Relaxed structures from a DFT study of Al substituting for Ti at the coincidence interface of C54 TiSi2(001) with two sheets of graphene

They can include metastable forms and reference structures, such as a clean host or a free molecule. Learned potentials proposed many of the starting structures, and made any amorphous part.

A periodic cell (AlSi64Ti31), relaxed in r2SCAN+rVV10:
96
Lattice="9.5415 0 0 4.7707 8.214 8.507 4.7707 -8.214 8.507" pbc="T T T"
Ti 2.381 0 0.009
Ti 5.964 -2.049 2.124
Ti 10.73 -2.048 2.126
Si 3.578 -0.719 2.126
Si 8.348 -0.714 2.125
Si 5.964 0.721 2.126
Si 10.731 0.72 2.127
Ti 3.576 2.05 2.126
Ti 8.347 2.051 2.125
Ti 4.772 0.001 4.245
Si 2.382 1.333 4.246
Si 7.153 1.335 4.248
Si 4.77 2.776 4.246
Si 9.54 2.773 4.249
Si 4.77 -2.769 4.253
Si 9.544 -2.778 4.252
Si 7.155 -1.326 4.254
Si 11.926 -1.325 4.254
Ti 9.542 0.011 4.259
Ti 7.152 4.103 4.259
Ti 5.963 -6.156 6.387
Si 8.345 -4.839 6.392
Si 13.111 -4.826 6.387
Si 5.965 -3.387 6.38
Si 10.728 -3.389 6.387
Ti 8.344 -2.062 6.375
Ti 13.115 -2.05 6.382
Si 5.958 -0.717 6.372
Si 10.736 -0.719 6.38
Si 3.574 0.733 6.369
Si 8.338 0.719 6.372
Ti 10.733 2.044 6.371
Ti 5.96 2.057 6.37
Si 3.579 3.375 6.369
Si 8.355 3.388 6.372
Si 5.957 4.826 6.381
Si 10.735 4.824 6.374
Ti 3.578 6.153 6.382
Ti 11.923 -8.202 8.502
Si 9.542 -6.882 8.513
Si 14.312 -6.879 8.51
Si 7.151 -5.439 8.515
Si 11.923 -5.439 8.512
Ti 4.771 -4.113 8.503
Ti 9.543 -4.101 8.516
Si 7.156 -2.782 8.506
Si 11.927 -2.779 8.506
Si 4.772 -1.328 8.507
Si 9.538 -1.337 8.508
Ti 7.143 0.008 8.507
Ti 11.934 0.005 8.515
Si 4.786 1.296 8.469
Si 9.534 1.336 8.492
Si 7.158 2.772 8.492
Si 11.908 2.81 8.47
Ti 9.551 4.103 8.508
Ti 14.302 4.106 8.515
Si 7.155 5.446 8.506
Si 11.922 5.436 8.505
Si 9.537 6.889 8.507
Si 14.308 6.885 8.506
Si 10.735 -4.827 10.634
Si 15.502 -4.827 10.633
Si 8.346 -3.389 10.634
Si 13.118 -3.393 10.634
Ti 10.735 -2.063 10.633
Ti 15.501 -2.064 10.631
Si 13.12 -0.823 10.633
Si 8.347 -0.738 10.633
Si 10.659 0.665 10.611
Ti 8.347 2.052 10.632
Al 13.12 2.053 10.635
Si 6.036 3.443 10.61
Si 8.347 4.845 10.634
Si 13.117 4.931 10.633
Si 6.032 0.664 10.655
Si 10.662 3.442 10.656
Ti 7.152 -4.101 12.753
Si 9.539 -2.781 12.76
Si 14.309 -2.777 12.76
Si 11.921 -1.328 12.76
Si 16.696 -1.337 12.759
Ti 9.551 0.007 12.761
Ti 14.301 0.007 12.753
Si 11.907 1.296 12.798
Si 16.701 1.337 12.774
Si 9.534 2.771 12.775
Si 14.327 2.813 12.801
Ti 11.934 4.107 12.753
Ti 16.685 4.104 12.762
Ti 13.121 -2.05 14.882
Si 10.738 -0.717 14.893
Si 15.501 -0.72 14.886
Si 8.355 0.719 14.895
Si 13.119 0.732 14.898
Ti 15.503 2.044 14.895

A periodic cell (AlC48Si42Ti20), relaxed in r2SCAN+rVV10 with the first 33 atoms held:
111
Lattice="7.103 4.1253 0 -7.1453 4.1253 0 0.7723 -0.3913 22.6461" pbc="T T T"
C 6.3 3.184 16.144
C 0.373 1.12 16.191
C 2.747 1.121 16.25
C -0.817 1.809 16.179
C 1.558 1.809 16.234
C 3.932 1.809 16.219
C -0.826 3.184 16.191
C 1.55 3.184 16.238
C 3.924 3.184 16.204
C -2.015 3.872 16.206
C 0.36 3.873 16.208
C 2.735 3.872 16.236
C 5.109 3.873 16.162
C 7.485 3.872 16.178
C -2.023 5.246 16.186
C 0.351 5.247 16.192
C 5.1 5.247 16.18
C -0.837 5.934 16.155
C 1.536 5.935 16.239
C 3.912 5.934 16.238
C 1.527 7.309 16.238
C -3.199 3.184 16.254
C -4.39 3.873 16.267
C 2.726 5.246 16.253
Ti 2.7 6.632 19.547
Si 2.602 1.173 19.602
Ti 0.351 2.51 19.553
Ti 5.094 2.506 19.554
Si -1.908 3.836 19.601
Si 2.838 3.839 19.601
Si 7.571 3.85 19.591
Si 0.211 5.307 19.597
Si 4.976 5.291 19.595
Ti 0.775 0.839 1.161
Si -1.571 2.217 1.165
Si 3.178 2.217 1.163
Si -4.026 3.583 1.159
Si 0.723 3.586 1.167
Si 5.48 3.58 1.172
Ti -1.62 4.962 1.167
Ti 3.129 4.964 1.167
Si 0.784 6.347 1.167
Si -0.439 1.519 3.274
Ti -2.799 2.902 3.263
Ti 1.957 2.91 3.272
Si -5.146 4.296 3.271
Si -0.397 4.296 3.289
Si 4.354 4.289 3.277
Si -2.842 5.638 3.279
Si 1.903 5.631 3.28
Ti -0.441 7.023 3.288
Si 1.929 1.515 5.37
Ti -0.431 2.898 5.399
Ti 4.341 2.901 5.398
Si -2.761 4.3 5.371
Si 1.99 4.307 5.421
Si 6.704 4.301 5.384
Si -0.456 5.628 5.43
Si 4.268 5.625 5.382
Ti 1.921 7.029 5.383
Si 0.8 2.246 7.504
Si -3.892 2.369 7.467
Si 3.116 3.452 7.537
Si -1.627 3.568 7.527
Ti -3.99 4.962 7.501
Ti 5.498 4.994 7.502
Si 0.743 7.795 7.47
Ti 0.781 4.973 7.596
Si -1.618 6.338 7.559
Si 2.896 5.082 9.37
Si 0.177 6.679 9.501
Si -1.54 2.311 9.637
Si 0.658 3.424 9.608
Ti 0.746 0.883 9.654
Si -4.1 3.656 9.724
Ti -1.673 4.892 9.672
Si 3.1 1.948 9.787
Al 5.006 3.627 9.778
C 0.32 1.022 12.947
C 0.312 2.399 12.949
C -0.88 3.084 12.939
C -0.887 4.459 12.905
C 0.301 5.149 12.941
C -2.065 2.397 13.004
C 1.497 3.086 13.013
C -5.635 4.459 13.011
C -3.263 4.459 13.043
C 1.489 4.46 13.009
C 6.235 4.458 12.976
C -2.079 5.148 12.966
C 5.046 5.148 13.029
C -2.086 6.524 13.02
C 0.291 6.522 12.979
C -0.9 7.21 12.992
C 1.475 7.209 13.03
C 2.685 2.398 13.073
C -3.253 3.085 13.054
C 3.871 3.086 13.086
C 3.862 4.46 13.089
C -4.451 5.148 13.067
C 2.672 5.148 13.077
C 2.664 6.522 13.072
Ti -3.224 4.572 21.648
Si 1.553 1.844 21.7
Si -0.855 3.175 21.7
Si 3.894 3.177 21.701
Ti 1.526 4.574 21.651
Ti 6.275 4.57 21.66
Si -0.843 5.967 21.7
Si 3.908 5.965 21.693
Si 1.494 7.304 21.692

A periodic cell (AlC48Si42Ti20), relaxed in r2SCAN+rVV10 with the first 33 atoms held:
111
Lattice="7.103 4.1253 0 -7.1453 4.1253 0 0.7723 -0.3913 22.6461" pbc="T T T"
C 6.3 3.184 16.144
C 0.373 1.12 16.191
C 2.747 1.121 16.25
C -0.817 1.809 16.179
C 1.558 1.809 16.234
C 3.932 1.809 16.219
C -0.826 3.184 16.191
C 1.55 3.184 16.238
C 3.924 3.184 16.204
C -2.015 3.872 16.206
C 0.36 3.873 16.208
C 2.735 3.872 16.236
C 5.109 3.873 16.162
C 7.485 3.872 16.178
C -2.023 5.246 16.186
C 0.351 5.247 16.192
C 5.1 5.247 16.18
C -0.837 5.934 16.155
C 1.536 5.935 16.239
C 3.912 5.934 16.238
C 1.527 7.309 16.238
C -3.199 3.184 16.254
C -4.39 3.873 16.267
C 2.726 5.246 16.253
Ti 2.7 6.632 19.547
Si 2.602 1.173 19.602
Ti 0.351 2.51 19.553
Ti 5.094 2.506 19.554
Si -1.908 3.836 19.601
Si 2.838 3.839 19.601
Si 7.571 3.85 19.591
Si 0.211 5.307 19.597
Si 4.976 5.291 19.595
Ti 0.777 0.829 1.175
Si -1.565 2.211 1.178
Si 3.175 2.215 1.179
Si -4.026 3.573 1.177
Si 0.724 3.575 1.181
Si 5.475 3.571 1.182
Ti -1.622 4.956 1.175
Ti 3.127 4.96 1.182
Si 0.782 6.342 1.181
Si -0.446 1.491 3.293
Ti -2.794 2.884 3.285
Ti 1.952 2.903 3.301
Si -5.145 4.28 3.3
Si -0.396 4.285 3.292
Si 4.356 4.292 3.293
Si -2.847 5.621 3.286
Si 1.898 5.63 3.309
Ti -0.444 7.015 3.309
Si 1.918 1.504 5.401
Ti -0.417 2.879 5.402
Ti 4.317 2.899 5.395
Si -2.742 4.28 5.384
Si -0.435 5.607 5.446
Si 4.281 5.611 5.437
Ti 1.929 7.023 5.446
Si 1.967 4.315 5.455
Si 6.698 4.278 5.45
Si -1.646 6.324 7.436
Si 0.772 2.256 7.548
Si -1.643 3.441 7.489
Si 3.086 3.43 7.519
Ti -3.959 4.966 7.521
Si -3.904 2.379 7.561
Si -6.267 3.723 7.553
Ti 5.48 4.902 7.638
Ti 0.758 4.988 7.67
Si 3.104 4.984 9.361
Si -0.374 6.925 9.354
Si 0.683 3.437 9.644
Al -1.815 4.842 9.583
Si -4.201 3.709 9.748
Ti 0.775 0.947 9.753
Si -1.553 2.192 9.806
Si 3.153 2.176 9.761
Ti 4.973 3.941 10.768
C 0.301 1.102 12.824
C 6.22 3.154 12.804
C 6.211 4.533 12.761
C 5.016 5.228 12.84
C 1.484 0.41 12.929
C 0.284 2.471 12.942
C 5.032 2.465 12.871
C 3.836 3.158 12.909
C 3.829 4.536 12.901
C 0.268 6.591 12.883
C 2.664 1.098 13.037
C -2.094 2.479 12.952
C 2.651 2.468 13.017
C -3.28 3.161 13.037
C -0.909 3.16 12.971
C 1.467 3.157 13.013
C -0.917 4.532 12.977
C 1.458 4.535 12.998
C -2.106 5.217 12.983
C 0.271 5.222 12.95
C 2.637 5.226 12.985
C 2.633 6.596 13.018
C 1.447 7.281 12.951
C -3.289 4.534 13.055
Si 1.552 1.838 21.707
Si -0.858 3.168 21.705
Si 3.89 3.172 21.708
Ti -3.227 4.566 21.661
Ti 1.523 4.569 21.659
Ti 6.273 4.564 21.668
Si -0.843 5.963 21.706
Si 3.908 5.958 21.7
Si 1.49 7.297 21.699

A periodic cell (AlC48Si42Ti20), relaxed in r2SCAN+rVV10 with the first 33 atoms held:
111
Lattice="7.103 4.1253 0 -7.1453 4.1253 0 0.7723 -0.3913 22.6461" pbc="T T T"
C 6.3 3.184 16.144
C 0.373 1.12 16.191
C 2.747 1.121 16.25
C -0.817 1.809 16.179
C 1.558 1.809 16.234
C 3.932 1.809 16.219
C -0.826 3.184 16.191
C 1.55 3.184 16.238
C 3.924 3.184 16.204
C -2.015 3.872 16.206
C 0.36 3.873 16.208
C 2.735 3.872 16.236
C 5.109 3.873 16.162
C 7.485 3.872 16.178
C -2.023 5.246 16.186
C 0.351 5.247 16.192
C 5.1 5.247 16.18
C -0.837 5.934 16.155
C 1.536 5.935 16.239
C 3.912 5.934 16.238
C 1.527 7.309 16.238
C -3.199 3.184 16.254
C -4.39 3.873 16.267
C 2.726 5.246 16.253
Ti 2.7 6.632 19.547
Si 2.602 1.173 19.602
Ti 0.351 2.51 19.553
Ti 5.094 2.506 19.554
Si -1.908 3.836 19.601
Si 2.838 3.839 19.601
Si 7.571 3.85 19.591
Si 0.211 5.307 19.597
Si 4.976 5.291 19.595
Ti 0.77 0.825 1.172
Si -1.577 2.205 1.18
Si 3.173 2.207 1.179
Si -4.028 3.567 1.176
Si 0.713 3.571 1.179
Si 5.47 3.566 1.183
Ti 3.124 4.95 1.18
Ti -1.627 4.951 1.178
Si 0.778 6.336 1.176
Si -0.453 1.493 3.29
Ti -2.804 2.876 3.294
Ti 1.943 2.894 3.29
Si -5.154 4.272 3.286
Si -0.406 4.284 3.302
Si 4.345 4.277 3.302
Si -2.854 5.609 3.3
Si 1.89 5.617 3.292
Ti -0.453 7 3.304
Si 1.901 1.492 5.379
Ti -0.448 2.877 5.411
Ti 4.319 2.881 5.417
Si -2.755 4.262 5.409
Si 1.945 4.295 5.439
Si 6.669 4.279 5.42
Si 4.262 5.594 5.442
Ti 1.935 7.007 5.418
Si -0.444 5.617 5.463
Si 0.77 7.789 7.438
Si 0.767 2.266 7.502
Si 3.056 3.422 7.505
Ti -4.004 4.967 7.514
Si -1.724 6.212 7.516
Si -3.917 2.368 7.556
Si -1.622 3.473 7.591
Ti 5.459 4.879 7.62
Ti 0.767 4.974 7.67
Si -0.34 6.962 9.293
Si 3.097 4.94 9.365
Al 0.893 0.924 9.719
Si 3.367 2.196 9.694
Si 0.652 3.457 9.679
Ti -1.635 4.84 9.719
Si -1.591 2.233 9.798
Si -4.044 3.758 9.789
Ti 5.123 4.039 10.753
C 5.129 2.517 12.731
C 3.933 3.207 12.827
C 6.321 3.207 12.789
C -0.818 4.576 12.81
C -2.013 5.259 12.782
C 0.372 5.271 12.846
C 1.556 4.585 12.94
C 3.926 4.584 12.896
C 6.31 4.583 12.879
C 5.115 5.275 12.913
C 0.369 6.643 12.872
C 0.394 1.148 13.002
C 2.763 1.147 13.037
C -1.996 2.527 12.997
C 0.38 2.52 13.001
C 2.749 2.516 12.955
C -0.811 3.208 12.951
C 1.565 3.207 12.977
C -3.191 4.582 12.983
C 2.735 5.276 12.986
C 1.541 7.33 13.035
C 1.578 0.458 13.068
C -3.183 3.211 13.063
C 2.731 6.644 13.07
Si 1.55 1.835 21.706
Si -0.86 3.164 21.706
Si 3.885 3.165 21.707
Ti -3.23 4.561 21.661
Ti 1.519 4.563 21.658
Ti 6.27 4.559 21.669
Si -0.845 5.959 21.707
Si 3.904 5.952 21.699
Si 1.488 7.293 21.697

A periodic cell (AlC48Si42Ti20), relaxed in r2SCAN+rVV10 with the first 33 atoms held:
111
Lattice="7.103 4.1253 0 -7.1453 4.1253 0 0.7723 -0.3913 22.6461" pbc="T T T"
C 6.3 3.184 16.144
C 0.373 1.12 16.191
C 2.747 1.121 16.25
C -0.817 1.809 16.179
C 1.558 1.809 16.234
C 3.932 1.809 16.219
C -0.826 3.184 16.191
C 1.55 3.184 16.238
C 3.924 3.184 16.204
C -2.015 3.872 16.206
C 0.36 3.873 16.208
C 2.735 3.872 16.236
C 5.109 3.873 16.162
C 7.485 3.872 16.178
C -2.023 5.246 16.186
C 0.351 5.247 16.192
C 5.1 5.247 16.18
C -0.837 5.934 16.155
C 1.536 5.935 16.239
C 3.912 5.934 16.238
C 1.527 7.309 16.238
C -3.199 3.184 16.254
C -4.39 3.873 16.267
C 2.726 5.246 16.253
Ti 2.7 6.632 19.547
Si 2.602 1.173 19.602
Ti 0.351 2.51 19.553
Ti 5.094 2.506 19.554
Si -1.908 3.836 19.601
Si 2.838 3.839 19.601
Si 7.571 3.85 19.591
Si 0.211 5.307 19.597
Si 4.976 5.291 19.595
Ti 0.775 0.833 1.181
Si -1.565 2.216 1.188
Si 3.18 2.219 1.186
Si -4.03 3.571 1.182
Si 0.719 3.574 1.189
Si 5.478 3.572 1.196
Ti -1.622 4.955 1.184
Ti 3.128 4.958 1.196
Si 0.779 6.343 1.192
Si -0.443 1.495 3.307
Ti -2.801 2.884 3.3
Ti 1.953 2.905 3.313
Si -5.134 4.298 3.306
Si -0.401 4.295 3.313
Si 4.355 4.274 3.319
Si -2.857 5.614 3.307
Si 1.898 5.641 3.318
Ti -0.443 7.016 3.334
Si 1.881 1.515 5.405
Ti -0.43 2.885 5.431
Ti 4.319 2.878 5.445
Si -2.708 4.266 5.389
Si 4.281 5.604 5.444
Si 1.958 4.319 5.457
Si 6.693 4.285 5.466
Si -0.45 5.623 5.487
Ti 1.942 7.04 5.457
Si 3.075 3.528 7.539
Al -3.903 5.02 7.494
Si -1.583 6.34 7.545
Si -3.909 2.315 7.564
Si 0.706 2.275 7.58
Si -1.549 3.473 7.606
Si -6.333 3.693 7.55
Ti 5.472 4.921 7.625
Ti 0.774 4.997 7.682
Si 3.033 4.986 9.431
Si -0.248 6.916 9.448
Si 3.163 2.21 9.713
Si 0.598 3.472 9.661
Si -4.116 3.795 9.693
Ti -1.757 4.898 9.658
Ti 0.789 0.958 9.751
Si -1.547 2.252 9.785
Ti 5.016 3.955 10.729
C 6.28 4.511 12.73
C -2.044 6.571 12.697
C -0.853 7.257 12.731
C 0.369 1.078 12.799
C 3.906 3.138 12.809
C -0.845 4.506 12.814
C -2.038 5.188 12.751
C 5.085 5.202 12.832
C 0.338 6.569 12.848
C 0.354 2.448 12.899
C 2.721 2.445 12.919
C -2.024 2.455 12.912
C -0.839 3.136 12.891
C -5.593 4.51 12.893
C -3.219 4.509 12.901
C 3.899 4.512 12.899
C -4.41 5.201 12.931
C 0.343 5.199 12.883
C 1.515 7.257 12.947
C -3.211 3.138 12.986
C 1.537 3.135 12.97
C 1.527 4.512 12.99
C 2.708 5.203 13.018
C 2.703 6.574 13.033
Si 1.556 1.841 21.711
Si -0.861 3.168 21.71
Si 3.887 3.174 21.713
Ti -3.227 4.567 21.664
Ti 1.522 4.569 21.664
Ti 6.275 4.566 21.674
Si -0.843 5.963 21.711
Si 3.91 5.957 21.705
Si 1.492 7.3 21.702

A periodic cell (AlC48Si42Ti20), relaxed in r2SCAN+rVV10 with the first 33 atoms held:
111
Lattice="7.103 4.1253 0 -7.1453 4.1253 0 0.7723 -0.3913 22.6461" pbc="T T T"
C 6.3 3.184 16.144
C 0.373 1.12 16.191
C 2.747 1.121 16.25
C -0.817 1.809 16.179
C 1.558 1.809 16.234
C 3.932 1.809 16.219
C -0.826 3.184 16.191
C 1.55 3.184 16.238
C 3.924 3.184 16.204
C -2.015 3.872 16.206
C 0.36 3.873 16.208
C 2.735 3.872 16.236
C 5.109 3.873 16.162
C 7.485 3.872 16.178
C -2.023 5.246 16.186
C 0.351 5.247 16.192
C 5.1 5.247 16.18
C -0.837 5.934 16.155
C 1.536 5.935 16.239
C 3.912 5.934 16.238
C 1.527 7.309 16.238
C -3.199 3.184 16.254
C -4.39 3.873 16.267
C 2.726 5.246 16.253
Ti 2.7 6.632 19.547
Si 2.602 1.173 19.602
Ti 0.351 2.51 19.553
Ti 5.094 2.506 19.554
Si -1.908 3.836 19.601
Si 2.838 3.839 19.601
Si 7.571 3.85 19.591
Si 0.211 5.307 19.597
Si 4.976 5.291 19.595
Ti 0.769 0.843 1.163
Si -1.576 2.221 1.167
Si 3.172 2.221 1.164
Si -4.032 3.587 1.16
Si 0.718 3.589 1.169
Si 5.474 3.584 1.174
Ti -1.626 4.965 1.169
Ti 3.124 4.968 1.168
Si 0.779 6.351 1.169
Si -0.445 1.525 3.276
Ti -2.805 2.908 3.266
Ti 1.951 2.915 3.274
Si -5.152 4.302 3.273
Si -0.403 4.303 3.291
Si 4.348 4.295 3.279
Si -2.848 5.643 3.28
Si 1.897 5.637 3.282
Ti -0.447 7.028 3.29
Si 1.92 1.522 5.373
Ti -0.441 2.906 5.401
Ti 4.331 2.908 5.4
Si -2.772 4.308 5.374
Si 1.98 4.313 5.424
Si 6.693 4.309 5.386
Si -0.468 5.634 5.434
Si 4.258 5.633 5.386
Ti 1.912 7.036 5.385
Si 0.788 2.252 7.504
Si -3.903 2.378 7.47
Si 3.107 3.459 7.539
Si -1.639 3.577 7.528
Ti -4 4.971 7.507
Ti 5.486 5.002 7.508
Si 0.73 7.801 7.471
Ti 0.771 4.979 7.602
Si -1.628 6.356 7.567
Si 2.894 5.086 9.367
Si 0.193 6.681 9.506
Si -1.54 2.325 9.643
Si 0.655 3.426 9.614
Ti 0.742 0.887 9.65
Si -4.108 3.672 9.735
Ti -1.676 4.901 9.67
Si 3.099 1.963 9.792
Al 5.015 3.64 9.798
C -0.76 4.61 12.938
C -0.768 5.986 12.934
C 1.608 5.986 12.943
C 0.419 6.673 12.93
C 0.453 -0.202 12.977
C -0.737 0.487 12.973
C -3.122 1.86 12.999
C -0.746 1.861 13.002
C -4.311 2.549 13.006
C -1.937 2.547 13.002
C 0.44 2.548 13.024
C 5.187 2.547 13.002
C -1.947 3.922 13.007
C 0.432 3.921 12.958
C 2.804 3.922 13.013
C 5.179 3.922 12.973
C 1.617 4.61 12.954
C 3.989 4.611 12.99
C 1.638 0.485 13.061
C 1.628 1.861 13.081
C 4.004 1.86 13.089
C 2.814 2.549 13.083
C -4.319 3.921 13.079
C -3.134 4.611 13.086
Ti -3.224 4.574 21.649
Si 1.553 1.847 21.701
Si -0.856 3.178 21.7
Si 3.893 3.18 21.701
Ti 1.526 4.577 21.652
Ti 6.275 4.573 21.662
Si -0.843 5.97 21.701
Si 3.908 5.967 21.694
Si 1.494 7.306 21.693

A periodic cell (C48Si42Ti21), relaxed in r2SCAN+rVV10 with the first 33 atoms held:
111
Lattice="7.103 4.1253 0 -7.1453 4.1253 0 0.7723 -0.3913 22.6461" pbc="T T T"
C 6.3 3.184 16.144
C 0.373 1.12 16.191
C 2.747 1.121 16.25
C -0.817 1.809 16.179
C 1.558 1.809 16.234
C 3.932 1.809 16.219
C -0.826 3.184 16.191
C 1.55 3.184 16.238
C 3.924 3.184 16.204
C -2.015 3.872 16.206
C 0.36 3.873 16.208
C 2.735 3.872 16.236
C 5.109 3.873 16.162
C 7.485 3.872 16.178
C -2.023 5.246 16.186
C 0.351 5.247 16.192
C 5.1 5.247 16.18
C -0.837 5.934 16.155
C 1.536 5.935 16.239
C 3.912 5.934 16.238
C 1.527 7.309 16.238
C -3.199 3.184 16.254
C -4.39 3.873 16.267
C 2.726 5.246 16.253
Ti 2.7 6.632 19.547
Si 2.602 1.173 19.602
Ti 0.351 2.51 19.553
Ti 5.094 2.506 19.554
Si -1.908 3.836 19.601
Si 2.838 3.839 19.601
Si 7.571 3.85 19.591
Si 0.211 5.307 19.597
Si 4.976 5.291 19.595
Ti 0.773 0.832 1.183
Si -1.57 2.212 1.189
Si 3.177 2.214 1.186
Si -4.029 3.575 1.183
Si 0.717 3.579 1.188
Si 5.473 3.574 1.194
Ti -1.624 4.957 1.187
Ti 3.126 4.959 1.19
Si 0.78 6.343 1.189
Si -0.446 1.499 3.31
Ti -2.8 2.889 3.298
Ti 1.95 2.906 3.303
Si -5.148 4.287 3.305
Si -0.401 4.292 3.315
Si 4.35 4.29 3.312
Si -2.848 5.621 3.309
Si 1.897 5.629 3.313
Ti -0.447 7.015 3.322
Si 1.914 1.514 5.402
Ti -0.435 2.887 5.426
Ti 4.33 2.896 5.422
Si -2.749 4.275 5.412
Si 4.27 5.615 5.449
Ti 1.928 7.024 5.438
Si 1.961 4.311 5.457
Si 6.694 4.283 5.453
Si -0.45 5.622 5.478
Si 0.765 2.248 7.546
Si 3.074 3.435 7.52
Si -6.293 3.71 7.531
Ti -3.982 4.976 7.526
Si -1.688 6.266 7.535
Si -3.908 2.372 7.558
Si -1.622 3.499 7.589
Ti 5.478 4.913 7.617
Ti 0.762 4.987 7.667
Si 3.088 4.956 9.361
Si -0.305 6.935 9.372
Si 0.64 3.446 9.631
Si 3.201 2.147 9.746
Ti -1.699 4.871 9.714
Ti 0.791 0.945 9.75
Si -1.577 2.233 9.767
Si -4.121 3.778 9.764
Ti 5.032 3.935 10.744
C 6.295 4.503 12.744
C -2.031 6.564 12.708
C -0.838 7.251 12.739
C 0.385 1.07 12.825
C 3.92 3.13 12.833
C -0.831 4.499 12.784
C -2.026 5.18 12.753
C 5.099 5.195 12.837
C -2.011 2.448 12.914
C 0.368 2.441 12.894
C -0.825 3.128 12.871
C -5.579 4.504 12.948
C -3.204 4.502 12.94
C 3.913 4.505 12.908
C 0.358 5.192 12.857
C 0.354 6.562 12.851
C 2.736 2.438 12.954
C -3.196 3.131 13.015
C 1.552 3.128 12.969
C 1.541 4.505 12.975
C -4.395 5.194 12.988
C 2.722 5.196 13.022
C 1.528 7.25 12.986
C 2.718 6.566 13.061
Si 1.554 1.84 21.711
Si -0.859 3.169 21.711
Si 3.888 3.172 21.712
Ti -3.227 4.567 21.663
Ti 1.522 4.569 21.663
Ti 6.273 4.565 21.674
Si -0.842 5.964 21.712
Si 3.908 5.959 21.704
Si 1.49 7.299 21.703

A slab (AlC48Si42Ti20), relaxed in r2SCAN+rVV10 with the first 33 atoms held:
111
Lattice="7.103 4.1253 0 -7.1453 4.1253 0 0 0 32.85" pbc="T T F"
C 0.373 1.12 9.804
C -0.817 1.809 9.791
C 1.558 1.809 9.846
C -0.826 3.184 9.804
C 1.55 3.184 9.85
C 3.924 3.184 9.816
C -2.015 3.872 9.819
C 0.36 3.873 9.82
C 2.735 3.872 9.849
C 5.109 3.873 9.774
C -2.023 5.246 9.799
C 0.351 5.247 9.805
C 5.1 5.247 9.793
C -3.213 5.934 9.832
C -0.837 5.934 9.768
C -0.845 7.309 9.757
C 0.34 7.997 9.791
C -3.199 3.184 9.867
C -4.39 3.873 9.879
C -4.398 5.246 9.863
C 2.726 5.246 9.866
C 1.536 5.935 9.852
C 3.912 5.934 9.851
C 1.527 7.309 9.851
Ti 0.351 2.51 13.166
Si -1.908 3.836 13.214
Si 2.838 3.839 13.213
Si -4.543 5.298 13.215
Si 0.211 5.307 13.21
Si 4.976 5.291 13.208
Ti -2.051 6.631 13.166
Ti 2.7 6.632 13.16
Si 0.426 7.975 13.204
C -0.826 0.51 6.473
C -2.016 1.199 6.481
C 0.359 1.199 6.486
C -4.398 2.573 6.508
C -2.024 2.573 6.488
C 0.351 2.573 6.49
C 2.726 2.573 6.5
C -5.588 3.262 6.5
C -3.213 3.261 6.502
C -0.839 3.262 6.484
C 1.536 3.261 6.5
C 3.911 3.261 6.487
C -5.596 4.636 6.5
C -3.222 4.636 6.498
C -0.847 4.636 6.48
C 1.528 4.636 6.499
C 3.903 4.636 6.49
C -4.411 5.324 6.504
C -2.037 5.324 6.481
C 0.338 5.324 6.485
C 2.713 5.324 6.504
C -2.045 6.698 6.474
C 0.33 6.698 6.482
C -0.86 7.387 6.47
Si 1.555 1.845 15.324
Si -0.859 3.172 15.324
Si 3.889 3.174 15.324
Ti -3.225 4.571 15.274
Ti 1.525 4.573 15.277
Ti 6.274 4.569 15.287
Si -0.841 5.967 15.325
Si 3.91 5.965 15.316
Si 1.491 7.302 15.316
Si -0.801 1.825 17.447
Si -3.259 3.188 17.439
Ti -5.6 4.572 17.441
Ti -0.851 4.569 17.449
Ti 3.899 4.571 17.444
Si -3.195 5.952 17.445
Si 1.554 5.957 17.45
Si 1.492 3.191 17.45
Si -0.896 7.311 17.454
Si 0.329 1.124 19.564
Ti -2.03 2.511 19.555
Ti 2.725 2.513 19.566
Si -4.375 3.905 19.56
Si 0.372 3.905 19.581
Si 5.122 3.899 19.565
Si -2.075 5.24 19.571
Si 2.673 5.233 19.567
Ti 0.328 6.629 19.58
Ti 0.338 2.503 21.7
Si -6.775 3.913 21.685
Si -1.994 3.91 21.686
Si 2.758 3.912 21.721
Si -4.443 5.238 21.679
Si 0.305 5.231 21.735
Si 5.035 5.233 21.678
Ti -2.035 6.634 21.695
Ti 2.686 6.633 21.676
Si 1.576 1.857 23.815
Si -3.125 1.979 23.763
Si 3.881 3.053 23.837
Si -0.862 3.158 23.843
Si -5.589 3.272 23.774
Ti -3.22 4.569 23.844
Ti 6.259 4.597 23.812
Ti 1.545 4.572 23.905
Si -0.863 5.953 23.874
Si 3.688 4.685 25.655
Si 0.921 6.287 25.806
Si 1.39 3.029 25.938
Si -0.78 1.875 26.013
Ti -0.908 4.488 25.972
Ti -5.636 4.61 25.966
Si -3.343 3.257 26.091
Si -3.268 5.656 26.184
Al -1.359 7.407 26.178
